Relaxed structures from a DFT study of a free-standing (101) film of 5 cation layers cut from tetragonal (P42/nmc) ZrO2; indexed on a 3.6 × 3.6 × 5.2 Å cell, with 3 NH3 taken up on each face per 45 Å² cell

They can include metastable forms, forms that only their symmetry keeps from distorting, and reference structures, such as a clean host or a free molecule. Many lattices were held, and may come from another functional. Learned potentials proposed many of the starting structures, and made any amorphous part.

A film (18 H, 6 N, 40 O and 20 Zr atoms), relaxed in r2SCAN+rVV10:
84
Lattice="7.1895 0 0 3.5947 6.3247 0 0 0 32.4" pbc="T T F"
H 3.598 5.045 7.014
H 2.619 3.737 7.277
H 5.282 1.424 7.356
H 2.534 1.65 7.408
H 1.581 0.328 7.627
N 2.972 4.6 7.675
H 6.85 1.71 7.819
H 9.341 5.196 7.83
N 2.027 1.106 8.097
N 5.869 1.864 8.054
H 5.683 2.874 8.129
H 3.486 0.173 8.562
O 7.856 6.029 8.983
O 5.462 4.162 9.38
O 0.093 0.109 9.74
O 8.888 3.556 9.719
Zr 3.572 4.407 10.075
Zr 1.64 1.493 10.215
Zr 5.431 1.117 10.287
O 3.697 2.149 10.345
Zr 7.162 4.518 10.395
O 6.981 2.388 10.864
O 5.949 6.09 11.216
O 8.951 5.654 11.257
O 3.959 4.259 12.106
O 1.766 1.875 12.519
O 7.199 4.367 12.542
O 5.289 1.577 12.58
Zr 5.39 5.629 13.138
Zr 7.073 2.431 13.194
Zr 3.559 2.565 13.284
Zr 8.852 5.733 13.292
O 7.184 0.181 13.678
O 3.508 0.301 13.88
O 5.343 3.751 14.141
O 9.246 3.909 14.146
O 7.222 2.333 15.247
O 3.615 2.37 15.365
O 5.373 5.913 15.59
O 8.968 6.017 15.617
Zr 3.539 0.483 16.21
Zr 7.211 0.483 16.211
Zr 5.378 3.656 16.19
Zr 9.049 3.656 16.192
O 7.215 4.446 16.785
O 3.621 4.55 16.812
O 1.784 1.769 17.036
O 5.365 1.806 17.155
O 3.342 0.229 18.255
O 7.245 0.388 18.26
O 9.081 3.838 18.522
O 5.404 3.958 18.724
Zr 1.839 1.573 19.117
Zr 7.331 4.73 19.11
Zr 5.515 1.708 19.208
Zr 3.603 4.835 19.264
O 7.299 2.562 19.821
O 3.633 2.263 19.883
O 8.984 6.097 19.859
O 5.034 6.205 20.296
O 7.231 4.81 21.144
O 3.044 4.373 21.185
O 5.607 1.751 21.537
Zr 9.02 5.945 22.006
O 1.7 1.99 22.057
Zr 7.156 3.022 22.114
Zr 3.758 2.646 22.186
Zr 5.421 6.057 22.327
O 3.699 0.584 22.684
O 5.304 4.03 22.66
O 10.72 6.301 23.021
O 8.326 4.435 23.418
H 9.101 3.965 23.839
H 6.903 1.264 24.271
N 6.717 2.274 24.346
N 3.371 3.033 24.304
H 5.735 2.428 24.581
H 6.843 5.267 24.57
N 6.021 5.86 24.728
H 3.816 3.814 24.773
H 2.868 2.488 24.994
H 7.304 2.714 25.045
H 2.776 0.397 25.13
H 5.396 5.41 25.386

A film (18 H, 6 N, 40 O and 20 Zr atoms), relaxed in r2SCAN+rVV10:
84
Lattice="7.1895 0 0 3.5947 6.3247 0 0 0 33.3" pbc="T T F"
H 6.915 4.506 7.01
N 6.98 3.965 7.866
H 2.137 0.824 8.306
H 6.021 2.016 8.343
H 4.949 0.728 8.419
H 8.398 2.205 8.368
H 6.17 4.205 8.44
H 7.799 4.304 8.375
H 2.82 2.304 8.631
N 2.006 1.715 8.771
N 5.706 1.213 8.884
H 6.505 0.554 9.032
O 4.068 6.148 10.026
O 8.963 3.967 10.318
O 3.625 0.104 10.383
O 5.389 3.622 10.526
Zr 1.746 1.142 11.07
Zr 5.209 1.488 11.173
Zr 7.194 4.517 11.157
Zr 3.561 4.574 11.178
O 7.21 2.134 11.579
O 3.442 2.337 11.7
O 9.216 5.94 12.048
O 5.41 5.736 12.141
O 7.358 4.327 13.167
O 3.587 4.378 13.301
O 5.341 1.746 13.433
O 1.765 1.606 13.554
Zr 3.524 2.501 14.111
Zr 7.162 2.483 14.135
Zr 8.994 5.639 14.078
Zr 5.354 5.692 14.175
O 3.619 0.18 14.697
O 7.148 0.225 14.721
O 5.481 3.811 15.007
O 8.973 3.78 15.04
O 7.122 2.31 16.198
O 3.634 2.357 16.179
O 5.407 5.944 16.474
O 8.99 5.937 16.564
Zr 3.597 0.483 17.102
Zr 7.212 0.461 17.109
Zr 5.425 3.62 17.063
Zr 9.06 3.663 17.101
O 7.215 4.42 17.713
O 3.662 4.519 17.682
O 1.802 1.775 17.921
O 5.301 1.787 18.063
O 3.329 0.206 19.136
O 7.241 0.386 19.159
O 9.104 3.841 19.422
O 5.411 3.938 19.658
Zr 1.854 1.569 19.998
Zr 7.344 4.725 20.016
Zr 5.527 1.71 20.126
Zr 3.619 4.835 20.17
O 7.324 2.557 20.725
O 3.633 2.233 20.798
O 8.983 6.093 20.763
O 5.042 6.21 21.198
O 3.055 4.366 22.083
O 7.236 4.805 22.053
O 5.619 1.75 22.437
Zr 9.028 5.94 22.91
O 1.707 1.985 22.995
Zr 7.167 3.019 23.028
Zr 3.765 2.641 23.095
Zr 5.431 6.054 23.229
O 3.713 0.579 23.589
O 5.311 4.025 23.571
O 10.728 6.294 23.923
O 8.337 4.434 24.326
H 9.113 3.966 24.748
H 6.912 1.257 25.178
N 3.38 3.032 25.214
N 6.726 2.267 25.258
H 5.744 2.419 25.495
H 6.849 5.268 25.477
N 6.029 5.864 25.629
H 3.835 3.807 25.683
H 2.87 2.494 25.904
H 2.786 0.404 26.024
H 7.314 2.703 25.956
H 5.401 5.422 26.29

A film (18 H, 6 N, 40 O and 20 Zr atoms), relaxed in r2SCAN+rVV10:
84
Lattice="7.1895 0 0 3.5947 6.3247 0 0 0 34.2" pbc="T T F"
H 3.349 4.531 7.019
N 3.397 3.997 7.88
H 5.757 0.871 8.345
H 1.373 0.741 8.441
H 2.434 2.037 8.376
H 4.814 2.24 8.409
H 2.578 4.246 8.438
H 4.211 4.332 8.399
H 6.42 2.358 8.685
N 5.613 1.757 8.816
N 2.121 1.232 8.916
H 2.925 0.578 9.068
O 7.685 6.172 10.047
O 5.364 4.033 10.323
O 7.22 0.142 10.43
O 8.977 3.645 10.537
Zr 5.34 1.156 11.11
Zr 1.603 1.526 11.199
Zr 3.588 4.535 11.164
Zr 7.148 4.609 11.205
O 3.613 2.169 11.596
O 7.022 2.387 11.717
O 5.66 5.992 12.076
O 9.004 5.74 12.17
O 3.803 4.346 13.163
O 7.181 4.411 13.343
O 1.732 1.791 13.449
O 5.353 1.62 13.548
Zr 3.567 2.518 14.133
Zr 7.1 2.522 14.126
Zr 5.391 5.656 14.1
Zr 8.914 5.723 14.204
O 7.193 0.19 14.701
O 3.536 0.285 14.738
O 5.378 3.788 15.048
O 9.106 3.841 15.025
O 3.601 2.365 16.222
O 7.209 2.357 16.185
O 5.394 5.933 16.517
O 8.962 5.989 16.504
Zr 3.564 0.501 17.119
Zr 7.199 0.483 17.086
Zr 9.018 3.637 17.08
Zr 5.383 3.656 17.112
O 3.593 4.53 17.681
O 7.215 4.474 17.694
O 1.792 1.774 17.976
O 5.374 1.782 18.012
O 7.204 0.35 19.15
O 3.477 0.298 19.173
O 5.388 3.949 19.497
O 9.046 3.854 19.46
Zr 7.262 4.741 19.994
Zr 1.826 1.621 20.066
Zr 5.481 1.617 20.071
Zr 3.596 4.807 20.098
O 7.229 2.519 20.65
O 3.661 2.348 20.749
O 8.996 6.052 20.855
O 5.186 6.117 21.035
O 7.173 4.723 22.028
O 3.328 4.472 22.122
O 5.56 1.752 22.48
O 1.78 1.97 22.6
Zr 3.79 2.614 22.999
Zr 5.399 5.928 23.034
Zr 9.028 5.854 22.993
Zr 7.243 2.982 23.089
O 3.605 0.494 23.661
O 5.362 3.997 23.768
O 7.218 0.108 23.874
O 8.492 4.292 24.151
H 2.468 3.559 25.13
N 3.272 2.906 25.282
N 6.969 2.381 25.383
H 6.163 1.779 25.514
H 7.769 1.9 25.791
H 2.96 2.101 25.821
H 4.02 3.397 25.757
H 4.776 6.132 25.799
H 6.409 6.214 25.762
H 6.823 3.267 25.854
N 1.996 0.142 26.319
H 5.635 5.935 27.181

A film (18 H, 6 N, 40 O and 20 Zr atoms), relaxed in r2SCAN+rVV10:
84
Lattice="7.1895 0 0 3.5947 6.3247 0 0 0 33.4" pbc="T T F"
H 7.137 4.926 7.004
H 8.13 3.634 7.31
H 5.458 1.434 7.362
H 1.004 1.53 7.397
H 2.015 0.25 7.624
N 7.774 4.512 7.673
H 3.879 1.683 7.813
H 8.591 5.117 7.801
N 1.537 1.014 8.087
N 4.855 1.84 8.067
H 5.033 2.85 8.175
H 0.082 0.092 8.559
O 10.081 5.957 8.976
O 5.274 4.176 9.38
O 3.46 0.056 9.745
O 9.09 3.495 9.692
O 7.038 2.108 10.145
Zr 7.19 4.333 10.054
Zr 1.913 1.446 10.2
Zr 5.335 1.035 10.265
Zr 3.584 4.469 10.409
O 3.81 2.337 10.882
O 8.964 5.559 11.248
O 4.755 6.094 11.273
O 6.675 4.096 12.063
O 1.751 2.089 12.425
O 5.585 1.508 12.535
O 3.52 4.328 12.601
Zr 3.725 2.323 13.112
Zr 5.41 5.479 13.117
O 3.561 0.169 13.285
Zr 9.156 5.747 13.281
Zr 7.224 2.537 13.36
O 0.198 0.308 13.912
O 5.349 3.591 14.194
O 8.481 4.068 14.27
O 3.117 2.125 15.104
O 5.364 0.122 15.433
O 7.139 2.363 15.544
O 5.605 5.859 15.551
Zr 7.352 0.357 16.102
Zr 9.036 3.471 16.166
Zr 5.57 3.776 16.233
O 3.576 4.523 16.302
Zr 3.645 0.547 16.369
O 7.406 4.639 16.892
O 1.747 1.606 17.213
O 4.914 2.098 17.263
O 6.727 0.153 18.093
O 5.388 4.434 18.438
O 3.546 0.382 18.53
O 9.22 3.86 18.541
Zr 7.367 4.703 19.091
Zr 5.47 1.511 19.154
Zr 1.979 1.788 19.267
O 7.198 2.55 19.311
Zr 3.659 4.886 19.325
O 3.817 2.613 19.929
O 1.317 0.105 20.248
O 8.947 5.964 20.165
O 6.805 4.568 21.087
O 3.527 4.678 21.453
O 5.677 1.864 21.581
O 1.789 2.419 21.559
Zr 3.858 2.706 22.104
Zr 5.367 5.87 22.159
Zr 9.165 6.051 22.206
Zr 7.263 3.073 22.415
O 3.575 0.612 22.56
O 7.326 0.418 23.066
O 5.362 4.022 23.143
O 8.42 4.566 23.34
H 2.381 3.564 24.282
N 3.159 2.884 24.371
H 2.876 2.023 24.843
N 7.134 2.509 24.757
H 6.946 5.984 24.842
H 6.225 2.095 24.932
H 3.925 3.332 24.861
H 7.832 1.83 25.048
H 5.383 5.719 25.165
H 7.217 3.37 25.288
N 6.186 6.27 25.464
H 6.426 5.947 26.396
